Relaxed structures from a DFT study of a Si dangling bond (backed by three Si, a model of the Pb1 centre) near the interface of nitrided SiO2 on Si(001)

They can include metastable forms and reference structures, such as a clean host or a free molecule. Learned potentials proposed many of the starting structures, and made any amorphous part.

A periodic cell (H4N9O79Si169, charge +1), relaxed in HSE06:
261
Lattice="12.1738 0 0 0 12.1738 0 0.1774 0.0424 29.7856" pbc="T T T"
O 0.656 5.757 0.12
O 4.878 9.837 0.179
O 7.211 2.602 0.343
Si 10.699 11.737 0.334
Si 1.609 0.291 0.362
Si 8.768 3.048 0.57
Si 10.751 7.904 0.604
Si 6.375 10.366 0.612
Si 5.801 1.875 0.655
O 1.108 3.379 0.672
Si 8.489 6.991 0.739
Si 3.412 9.322 0.701
Si 3.737 5.307 0.979
Si 0.025 6.34 1.567
Si 9.793 1.26 1.746
Si 1.361 2.182 1.767
Si 10.938 9.892 1.815
Si 8.623 4.964 1.897
Si 3.78 7.377 1.931
Si 7.362 8.65 1.908
Si 6.114 0.026 2.02
Si 4.921 3.623 1.956
Si 2.417 10.951 1.97
Si 11.627 1.815 3.14
Si 10.555 5.435 3.114
Si 1.814 6.712 3.12
Si 8.037 0.614 3.23
Si 6.779 4.334 3.241
Si 0.597 10.297 3.245
Si 3.037 2.974 3.252
Si 5.601 7.933 3.284
Si 9.173 9.288 3.256
Si 4.243 11.641 3.304
Si 11.062 3.643 4.54
Si 2.43 4.876 4.512
Si 9.859 7.329 4.453
Si 7.393 2.466 4.554
Si 6.159 6.107 4.631
Si 1.268 8.509 4.586
Si 4.907 9.773 4.589
Si 0.037 12.179 4.552
Si 3.71 1.247 4.69
Si 8.584 11.026 4.673
Si 9.217 3.077 5.909
Si 0.66 4.271 5.935
Si 4.276 5.489 5.897
Si 8.04 6.725 5.889
Si 11.612 7.907 5.918
Si 3.097 9.13 5.935
Si 1.839 0.624 5.957
Si 5.579 1.864 5.957
Si 6.733 10.383 5.956
Si 10.433 11.603 5.978
Si 6.144 0.025 7.315
Si 9.814 1.264 7.297
Si 1.268 2.464 7.305
Si 4.92 3.689 7.287
Si 8.609 4.907 7.275
Si 0.052 6.101 7.288
Si 3.696 7.301 7.288
Si 7.381 8.535 7.267
Si 11.032 9.744 7.292
Si 2.481 10.958 7.287
Si 7.99 0.629 8.642
Si 6.757 4.314 8.628
Si 5.545 7.912 8.624
Si 9.194 9.144 8.641
Si 4.307 11.577 8.645
Si 11.625 1.865 8.666
Si 3.099 3.068 8.655
Si 10.414 5.514 8.657
Si 1.876 6.706 8.656
Si 0.679 10.337 8.659
Si 3.691 1.229 9.991
Si 7.374 2.468 9.964
Si 11.039 3.704 10.009
Si 2.513 4.901 10.03
Si 6.156 6.121 10.025
Si 9.794 7.332 10.025
Si 1.269 8.514 10.037
Si 4.908 9.733 9.988
Si 8.586 10.968 9.996
Si 0.07 12.183 9.981
Si 5.536 1.852 11.296
Si 9.199 3.096 11.32
Si 6.74 10.343 11.326
Si 10.431 11.567 11.331
Si 1.879 0.602 11.363
Si 0.689 4.287 11.382
Si 4.332 5.542 11.406
Si 7.978 6.719 11.399
Si 11.608 7.931 11.403
Si 3.094 9.125 11.391
Si 9.847 1.259 12.61
Si 6.09 12.181 12.627
Si 1.319 2.442 12.708
Si 4.994 3.674 12.674
Si 8.594 4.872 12.742
Si 7.346 8.554 12.739
Si 2.431 10.938 12.743
Si 12.224 6.095 12.753
Si 3.717 7.357 12.825
Si 11.005 9.777 12.754
Si 7.97 0.66 13.839
Si 11.654 1.814 14.028
Si 3.197 3.053 14.009
Si 4.279 11.554 14.029
Si 6.779 4.249 14.105
Si 10.422 5.42 14.121
Si 1.833 6.736 14.14
Si 9.167 9.181 14.088
Si 5.575 7.979 14.19
Si 0.619 10.354 14.185
Si 7.418 2.354 15.345
Si 8.54 11.132 15.289
Si 3.764 1.223 15.368
Si 2.529 4.84 15.353
Si 9.793 7.294 15.369
Si 12.195 0.052 15.513
Si 11.05 3.562 15.475
Si 6.172 6.049 15.484
Si 4.969 9.882 15.542
Si 1.186 8.526 15.591
Si 5.766 1.273 16.602
Si 1.872 0.914 16.726
Si 9.373 2.405 16.657
Si 0.886 3.862 16.693
Si 4.175 5.824 16.708
Si 7.932 6.978 16.717
Si 6.633 11.219 16.674
Si 10.124 12.178 16.676
Si 3.195 8.895 16.798
Si 11.38 8.087 16.874
H 10.797 9.458 16.919
O 3.716 7.362 16.999
O 7.24 8.485 17.006
O 1.397 2.4 17.257
O 0.727 4.88 17.949
H 5.591 1.835 17.967
O 2.332 12.146 17.988
O 9.033 3.207 18.088
O 4.234 5.171 18.203
N 9.975 11.349 18.225
N 7.201 10.804 18.332
N 3.017 9.489 18.439
O 0.425 10.469 18.377
Si 7.045 9.103 18.509
Si 1.962 10.797 18.81
Si 8.417 6.687 19.011
O 5.574 8.751 19.034
Si 8.485 11.67 19.075
Si 11.194 7.469 19.226
Si 11.204 10.578 19.193
O 8.205 1.096 19.268
O 8.137 8.278 19.397
Si 8.39 2.696 19.489
Si 0.845 5.225 19.521
O 7.162 5.834 19.543
Si 4.076 8.741 19.607
Si 3.815 5.593 19.717
N 9.957 6.208 19.66
O 0.431 6.791 19.699
O 6.916 3.285 19.868
O 3.725 7.194 19.931
N 10.967 9.019 20.038
O 2.346 4.987 20.06
O 11.888 4.346 20.276
O 1.978 11.042 20.405
O 11.347 11.701 20.375
Si 6.551 4.725 20.531
O 8.77 11.155 20.589
Si 10.373 4.799 20.685
O 4.954 4.92 20.656
N 9.396 3.304 20.781
O 4.036 9.612 20.978
Si 10.093 11.679 21.4
Si 2.912 10.575 21.636
Si 10.729 9.024 21.773
O 7.325 4.98 21.936
O 9.831 0.902 22.065
O 10.501 5.332 22.232
O 9.424 8.199 22.241
Si 9.312 2.4 22.29
O 3.472 11.933 22.306
O 10.478 10.504 22.41
O 12.028 8.485 22.579
O 2.15 9.718 22.762
O 7.852 2.229 23.02
O 5.835 0.52 23.072
O 10.376 3.005 23.328
Si 7.039 5.646 23.376
Si 10.985 4.48 23.524
O 5.442 5.539 23.467
O 7.435 7.208 23.53
Si 4.305 0.31 23.556
O 0.417 4.427 23.633
Si 0.928 9.12 23.607
Si 8.734 8.169 23.712
Si 6.983 1.231 23.968
O 2.888 5.252 24.014
O 3.839 1.753 24.168
O 8.374 9.646 24.306
O 7.776 4.784 24.537
O 7.9 0.071 24.57
Si 4.368 5.431 24.632
O 1.39 7.925 24.594
O 0.356 10.287 24.559
Si 1.568 4.655 24.727
H 9.652 7.54 24.657
O 4.181 11.385 24.742
O 10.356 5.034 24.903
Si 8.715 10.993 25.148
O 10.269 11.446 25.087
O 6.181 1.96 25.22
Si 4.627 2.457 25.425
O 4.654 4.077 25.477
O 4.521 6.777 25.514
O 1.891 3.326 25.584
Si 8.962 4.644 25.632
Si 11.644 10.918 25.733
O 1.097 5.667 25.872
O 5.358 9.377 25.92
Si 0.871 7.237 25.957
Si 4.362 10.646 26.144
O 11.477 7.427 26.249
O 9.045 3.153 26.262
Si 5.254 7.849 26.477
O 0.325 12.054 26.496
O 2.984 9.999 26.718
O 8.35 10.773 26.71
O 8.703 5.651 26.848
O 6.721 7.347 26.844
N 3.785 2.057 26.906
O 11.241 9.874 26.893
Si 2.303 2.933 27.093
O 1.669 7.798 27.233
O 9.198 8.191 27.286
Si 10.795 8.404 27.329
O 4.84 11.746 27.255
O 10.807 1.528 27.499
Si 8.139 6.996 27.502
H 7.281 1.335 27.649
Si 9.393 2.283 27.586
O 1.165 2.016 27.737
Si 2.857 8.733 27.723
Si 12.238 0.853 27.76
N 8.234 1.06 27.844
O 4.271 7.927 27.771
Si 4.205 0.847 28.043
O 2.362 4.215 28.134
Si 8.444 11.562 28.116
O 9.523 3.317 28.848
O 11.329 8.116 28.815
O 9.861 11.358 28.901
O 2.95 0.428 28.983
O 5.337 1.479 29.015
O 7.309 10.867 29.043
O 7.935 6.761 29.078
O 2.562 9.185 29.236
N 0.211 0.118 29.347
Si 1.941 4.642 29.643

A periodic cell (H4N9O79Si169, net moment 1 μB), relaxed in HSE06:
261
Lattice="12.1738 0 0 0 12.1738 0 0.1774 0.0424 29.7856" pbc="T T T"
O 0.727 5.754 0.155
O 4.876 9.837 0.186
O 7.223 2.584 0.335
Si 10.703 11.73 0.344
Si 1.614 0.294 0.379
Si 8.769 3.045 0.575
Si 3.977 5.376 0.635
Si 10.765 7.882 0.617
Si 6.369 10.365 0.625
Si 5.787 1.911 0.677
O 1.25 3.387 0.652
Si 3.427 9.277 0.731
Si 8.494 6.989 0.75
Si 0.069 6.339 1.577
Si 9.797 1.259 1.753
Si 1.404 2.202 1.768
Si 10.942 9.881 1.821
Si 4.869 3.665 1.913
Si 8.616 4.96 1.906
Si 3.755 7.301 1.905
Si 7.351 8.641 1.916
Si 6.103 0.035 2.017
Si 2.421 10.934 1.97
Si 11.643 1.838 3.124
Si 10.562 5.441 3.107
Si 1.832 6.757 3.14
Si 8.028 0.614 3.229
Si 6.743 4.324 3.213
Si 3.081 2.971 3.257
Si 5.564 7.918 3.26
Si 9.167 9.286 3.256
Si 0.597 10.302 3.254
Si 4.237 11.641 3.309
Si 0.036 0.021 4.543
Si 7.38 2.472 4.543
Si 11.058 3.649 4.537
Si 2.435 4.884 4.491
Si 9.857 7.329 4.454
Si 6.15 6.104 4.614
Si 1.246 8.509 4.601
Si 4.897 9.761 4.578
Si 3.698 1.245 4.697
Si 8.578 11.026 4.671
Si 9.208 3.08 5.899
Si 0.668 4.278 5.92
Si 4.27 5.488 5.889
Si 8.029 6.723 5.877
Si 11.597 7.919 5.931
Si 3.086 9.133 5.935
Si 6.722 10.379 5.948
Si 1.836 0.619 5.963
Si 5.573 1.859 5.955
Si 10.429 11.61 5.969
Si 6.14 0.023 7.312
Si 9.806 1.268 7.291
Si 1.263 2.469 7.299
Si 4.917 3.69 7.281
Si 8.602 4.908 7.268
Si 0.048 6.101 7.282
Si 3.692 7.302 7.282
Si 7.374 8.533 7.26
Si 11.018 9.752 7.296
Si 2.473 10.955 7.293
Si 7.985 0.629 8.639
Si 3.095 3.07 8.649
Si 6.752 4.314 8.624
Si 5.538 7.914 8.62
Si 9.181 9.15 8.641
Si 4.301 11.579 8.644
Si 11.62 1.869 8.659
Si 10.41 5.514 8.65
Si 1.871 6.707 8.652
Si 0.67 10.336 8.661
Si 3.686 1.232 9.989
Si 7.369 2.469 9.961
Si 11.032 3.705 10.006
Si 2.508 4.902 10.025
Si 6.151 6.123 10.021
Si 9.788 7.334 10.019
Si 1.262 8.513 10.036
Si 4.903 9.734 9.986
Si 8.577 10.97 9.997
Si 0.063 12.187 9.978
Si 5.531 1.854 11.294
Si 9.193 3.096 11.318
Si 6.732 10.346 11.327
Si 10.425 11.568 11.329
Si 1.873 0.604 11.36
Si 0.683 4.288 11.379
Si 4.327 5.543 11.403
Si 7.973 6.72 11.395
Si 11.601 7.93 11.401
Si 3.088 9.126 11.388
Si 9.841 1.26 12.61
Si 6.084 12.184 12.627
Si 1.314 2.444 12.707
Si 4.989 3.676 12.673
Si 8.589 4.874 12.74
Si 7.342 8.555 12.738
Si 2.425 10.939 12.741
Si 12.217 6.095 12.751
Si 3.711 7.359 12.823
Si 11 9.777 12.752
Si 7.964 0.661 13.84
Si 11.649 1.815 14.027
Si 3.191 3.054 14.008
Si 4.273 11.556 14.029
Si 6.774 4.251 14.105
Si 10.417 5.42 14.121
Si 1.827 6.736 14.139
Si 9.162 9.183 14.087
Si 5.57 7.98 14.188
Si 0.614 10.354 14.184
Si 7.413 2.356 15.346
Si 8.535 11.133 15.29
Si 3.759 1.225 15.369
Si 2.523 4.842 15.354
Si 9.788 7.295 15.369
Si 12.191 0.053 15.513
Si 11.044 3.563 15.476
Si 6.167 6.051 15.485
Si 4.964 9.882 15.541
Si 1.182 8.527 15.59
Si 5.761 1.273 16.603
Si 1.867 0.915 16.726
Si 9.368 2.405 16.659
Si 0.881 3.862 16.693
Si 4.17 5.825 16.708
Si 7.929 6.978 16.718
Si 6.629 11.219 16.675
Si 10.12 12.178 16.677
Si 3.19 8.895 16.798
Si 11.376 8.086 16.875
H 10.794 9.458 16.926
O 3.711 7.363 17.006
O 7.239 8.486 17.009
O 1.392 2.401 17.26
H 5.586 1.833 17.969
O 0.722 4.88 17.952
O 2.328 12.149 17.991
O 9.029 3.207 18.093
O 4.23 5.172 18.204
N 9.972 11.349 18.227
N 7.197 10.805 18.335
N 3.014 9.491 18.44
O 0.423 10.469 18.381
Si 7.042 9.104 18.511
Si 1.96 10.799 18.813
Si 8.413 6.687 19.012
O 5.571 8.75 19.035
Si 8.483 11.67 19.077
Si 11.189 7.469 19.228
Si 11.201 10.577 19.195
O 8.202 1.096 19.272
O 8.133 8.278 19.4
Si 8.387 2.697 19.493
Si 0.84 5.225 19.523
O 7.158 5.835 19.545
Si 4.073 8.743 19.607
Si 3.812 5.593 19.718
N 9.953 6.207 19.663
O 0.427 6.791 19.701
O 6.912 3.286 19.871
O 3.721 7.195 19.933
N 10.964 9.019 20.04
O 2.342 4.988 20.061
O 11.884 4.346 20.279
O 1.98 11.045 20.408
O 11.345 11.7 20.376
Si 6.549 4.725 20.536
O 8.768 11.155 20.591
Si 10.369 4.799 20.691
O 4.951 4.921 20.657
N 9.392 3.304 20.785
O 4.036 9.613 20.978
Si 10.092 11.678 21.402
Si 2.913 10.576 21.641
Si 10.729 9.023 21.777
O 7.324 4.98 21.938
O 9.833 0.904 22.063
O 10.497 5.331 22.237
O 9.423 8.201 22.245
Si 9.309 2.399 22.296
O 3.476 11.931 22.31
O 10.479 10.504 22.412
O 12.03 8.484 22.579
O 2.149 9.714 22.759
O 7.85 2.222 23.023
O 5.838 0.507 23.081
O 10.379 3.004 23.328
Si 7.042 5.642 23.384
Si 10.987 4.48 23.53
O 5.445 5.54 23.469
O 7.442 7.203 23.535
Si 4.307 0.306 23.567
O 0.419 4.432 23.626
Si 0.93 9.117 23.613
Si 8.739 8.167 23.722
Si 6.983 1.224 23.979
O 2.893 5.25 24.01
O 3.844 1.752 24.168
O 8.376 9.643 24.314
O 7.781 4.773 24.536
O 7.907 0.066 24.572
Si 4.371 5.432 24.637
O 1.393 7.923 24.595
O 0.356 10.286 24.557
Si 1.573 4.648 24.724
H 9.665 7.538 24.656
O 4.172 11.381 24.749
O 10.356 5.028 24.907
O 10.273 11.437 25.089
O 6.18 1.957 25.222
Si 8.718 10.99 25.162
Si 4.624 2.455 25.435
O 4.66 4.075 25.472
O 4.526 6.782 25.511
O 1.891 3.311 25.563
Si 8.963 4.635 25.641
Si 11.647 10.91 25.741
O 1.102 5.664 25.863
O 5.356 9.382 25.921
Si 0.88 7.233 25.964
Si 4.358 10.649 26.16
O 9.049 3.145 26.268
O 11.485 7.419 26.25
Si 5.255 7.853 26.482
O 0.327 12.043 26.502
O 2.982 10.001 26.73
O 8.356 10.773 26.721
O 8.696 5.647 26.848
O 6.726 7.353 26.838
N 3.78 2.057 26.907
O 11.248 9.861 26.894
Si 2.292 2.937 27.088
O 1.677 7.798 27.234
O 9.203 8.184 27.265
Si 10.799 8.392 27.334
O 4.838 11.754 27.259
O 10.801 1.508 27.491
Si 8.14 6.997 27.505
Si 9.395 2.274 27.598
O 1.16 2.006 27.719
Si 2.86 8.735 27.742
Si 12.238 0.845 27.768
H 7.272 1.35 27.795
O 4.275 7.933 27.77
N 8.237 1.054 27.864
Si 4.209 0.857 28.058
O 2.329 4.23 28.085
Si 8.447 11.556 28.135
O 11.323 8.099 28.818
O 9.533 3.313 28.851
O 9.868 11.343 28.906
O 2.951 0.438 28.99
O 5.349 1.484 29.02
O 7.952 6.772 29.078
O 7.311 10.861 29.053
O 2.57 9.18 29.253
N 0.213 0.117 29.355
Si 2.066 4.681 29.638

A periodic cell (H4N9O79Si169, charge -1), relaxed in HSE06:
261
Lattice="12.1738 0 0 0 12.1738 0 0.1774 0.0424 29.7856" pbc="T T T"
O 0.808 5.75 0.192
O 4.864 9.825 0.208
Si 4.245 5.443 0.307
Si 1.612 0.293 0.395
O 7.211 2.567 0.358
Si 10.696 11.727 0.356
Si 8.747 3.048 0.591
Si 10.775 7.859 0.631
Si 6.351 10.365 0.643
Si 5.744 1.954 0.71
O 1.368 3.397 0.653
Si 8.494 6.991 0.767
Si 3.427 9.219 0.763
Si 0.109 6.33 1.581
Si 9.788 1.26 1.762
Si 1.434 2.218 1.772
Si 4.793 3.762 1.847
Si 3.761 7.174 1.829
Si 10.94 9.87 1.826
Si 8.593 4.96 1.922
Si 7.333 8.635 1.929
Si 6.077 0.049 2.02
Si 2.418 10.91 1.971
Si 11.648 1.852 3.111
Si 10.56 5.441 3.097
Si 1.863 6.767 3.14
Si 8.009 0.614 3.229
Si 6.688 4.315 3.186
Si 5.513 7.895 3.227
Si 3.108 2.975 3.262
Si 9.156 9.282 3.257
Si 0.592 10.302 3.262
Si 4.223 11.633 3.319
Si 0.03 0.03 4.537
Si 7.358 2.481 4.531
Si 11.047 3.652 4.534
Si 2.427 4.881 4.488
Si 9.85 7.324 4.452
Si 6.135 6.102 4.598
Si 1.24 8.502 4.6
Si 4.884 9.741 4.565
Si 3.688 1.243 4.701
Si 8.567 11.026 4.669
Si 9.191 3.081 5.888
Si 0.66 4.279 5.916
Si 4.261 5.486 5.886
Si 8.013 6.72 5.866
Si 11.589 7.921 5.929
Si 3.075 9.132 5.935
Si 6.707 10.371 5.938
Si 1.828 0.617 5.965
Si 5.564 1.854 5.955
Si 10.421 11.614 5.963
Si 6.131 0.017 7.308
Si 9.792 1.271 7.285
Si 1.251 2.47 7.297
Si 4.908 3.689 7.278
Si 8.59 4.909 7.261
Si 12.211 6.1 7.28
Si 3.683 7.299 7.28
Si 7.364 8.53 7.254
Si 11.006 9.754 7.292
Si 2.462 10.953 7.293
Si 7.974 0.626 8.636
Si 3.085 3.069 8.647
Si 6.742 4.313 8.621
Si 10.398 5.514 8.646
Si 1.861 6.706 8.65
Si 5.528 7.913 8.617
Si 9.169 9.15 8.637
Si 4.291 11.579 8.643
Si 11.607 1.87 8.656
Si 0.658 10.334 8.661
Si 3.676 1.232 9.988
Si 7.359 2.468 9.959
Si 11.02 3.705 10.004
Si 2.497 4.901 10.024
Si 6.141 6.122 10.019
Si 9.777 7.334 10.016
Si 1.25 8.511 10.035
Si 4.893 9.734 9.985
Si 8.567 10.969 9.997
Si 12.226 12.187 9.976
Si 5.521 1.855 11.294
Si 9.182 3.095 11.318
Si 6.721 10.347 11.328
Si 10.415 11.568 11.329
Si 1.862 0.604 11.359
Si 0.672 4.288 11.378
Si 4.317 5.543 11.402
Si 7.963 6.721 11.394
Si 11.589 7.929 11.401
Si 3.077 9.126 11.387
Si 9.831 1.26 12.61
Si 6.074 12.185 12.629
Si 1.303 2.444 12.707
Si 4.979 3.677 12.674
Si 8.579 4.874 12.74
Si 7.332 8.555 12.738
Si 2.415 10.939 12.741
Si 12.207 6.094 12.752
Si 3.701 7.359 12.823
Si 10.99 9.777 12.753
Si 7.955 0.662 13.843
Si 11.639 1.815 14.028
Si 3.181 3.055 14.009
Si 4.262 11.557 14.03
Si 6.764 4.252 14.107
Si 10.406 5.42 14.123
Si 1.817 6.737 14.14
Si 9.152 9.183 14.089
Si 5.56 7.981 14.189
Si 0.604 10.354 14.184
Si 7.404 2.357 15.35
Si 8.526 11.134 15.293
Si 3.749 1.226 15.37
Si 2.514 4.843 15.356
Si 9.778 7.295 15.373
Si 12.181 0.053 15.514
Si 11.034 3.563 15.478
Si 6.157 6.052 15.487
Si 4.954 9.883 15.543
Si 1.172 8.527 15.593
Si 5.752 1.273 16.605
Si 1.857 0.916 16.726
Si 9.359 2.406 16.663
Si 0.871 3.863 16.694
Si 4.16 5.827 16.711
Si 7.919 6.978 16.722
Si 6.62 11.219 16.678
Si 10.111 12.179 16.68
Si 3.18 8.897 16.801
Si 11.365 8.086 16.88
H 10.784 9.457 16.934
O 3.701 7.364 17.013
O 7.229 8.486 17.016
O 1.383 2.402 17.264
H 5.577 1.83 17.972
O 0.713 4.88 17.956
O 2.318 12.151 17.993
O 9.022 3.207 18.099
O 4.221 5.175 18.208
N 9.964 11.351 18.233
N 7.189 10.807 18.34
N 3.006 9.494 18.445
O 0.415 10.471 18.389
Si 7.034 9.106 18.516
Si 1.953 10.802 18.819
Si 8.405 6.688 19.018
O 5.563 8.754 19.043
Si 8.475 11.672 19.082
Si 11.179 7.471 19.235
Si 11.192 10.578 19.202
O 8.193 1.098 19.279
O 8.124 8.279 19.405
Si 8.38 2.699 19.501
Si 0.831 5.226 19.527
O 7.149 5.837 19.551
Si 4.064 8.747 19.614
Si 3.804 5.596 19.722
N 9.944 6.209 19.672
O 0.417 6.792 19.705
O 6.904 3.289 19.877
O 3.713 7.198 19.937
N 10.956 9.02 20.047
O 2.333 4.991 20.064
O 11.875 4.348 20.282
O 1.977 11.055 20.411
O 11.337 11.702 20.381
Si 6.541 4.728 20.545
O 8.761 11.156 20.595
Si 10.362 4.8 20.703
O 4.942 4.922 20.66
N 9.383 3.307 20.793
O 4.026 9.618 20.983
Si 10.084 11.681 21.408
Si 2.906 10.586 21.649
Si 10.723 9.025 21.788
O 7.315 4.982 21.945
O 9.826 0.908 22.062
O 10.496 5.331 22.247
Si 9.3 2.402 22.307
O 9.416 8.205 22.252
O 3.472 11.94 22.315
O 10.472 10.508 22.417
O 12.026 8.491 22.585
O 2.137 9.725 22.762
O 7.844 2.22 23.031
O 5.831 0.508 23.088
O 10.378 3.004 23.331
Si 7.035 5.641 23.396
Si 10.985 4.48 23.545
O 5.438 5.544 23.476
O 7.441 7.2 23.54
Si 4.299 0.314 23.58
O 0.416 4.434 23.64
Si 0.924 9.125 23.625
Si 8.735 8.167 23.734
Si 6.974 1.223 23.993
O 2.891 5.254 24.021
O 3.839 1.761 24.173
O 8.37 9.642 24.325
O 7.778 4.766 24.537
O 7.904 0.064 24.573
O 1.394 7.929 24.597
O 0.347 10.293 24.565
Si 1.573 4.65 24.742
Si 4.368 5.436 24.652
H 9.668 7.535 24.659
O 4.155 11.389 24.756
O 10.346 5.025 24.917
O 10.265 11.431 25.097
O 6.171 1.956 25.229
Si 8.71 10.989 25.179
Si 4.614 2.457 25.452
O 4.663 4.077 25.475
O 4.527 6.789 25.516
O 1.89 3.314 25.575
Si 8.952 4.632 25.655
Si 11.64 10.914 25.757
O 1.099 5.676 25.868
O 5.341 9.394 25.914
Si 0.88 7.243 25.972
O 11.482 7.429 26.243
Si 4.347 10.66 26.173
O 9.041 3.144 26.279
Si 5.247 7.867 26.492
O 0.315 12.052 26.51
O 2.966 10.024 26.742
O 8.347 10.78 26.734
O 8.678 5.656 26.846
O 6.724 7.378 26.839
N 3.772 2.058 26.917
O 11.25 9.862 26.908
Si 2.287 2.953 27.113
O 1.667 7.823 27.237
O 9.2 8.192 27.234
Si 10.793 8.391 27.337
O 4.836 11.764 27.265
O 10.787 1.508 27.502
Si 8.134 7.011 27.507
Si 9.381 2.274 27.617
O 1.15 2.009 27.721
Si 12.23 0.852 27.784
O 4.265 7.966 27.768
Si 2.848 8.757 27.76
N 8.223 1.055 27.885
H 7.26 1.363 27.901
Si 4.205 0.865 28.076
O 2.323 4.242 28.087
Si 8.433 11.557 28.157
O 11.303 8.082 28.82
O 9.511 3.317 28.864
O 9.86 11.336 28.917
O 2.942 0.437 28.996
O 5.345 1.484 29.038
O 7.984 6.798 29.079
O 7.296 10.859 29.066
O 2.562 9.188 29.271
N 0.205 0.119 29.365
Si 2.218 4.722 29.675
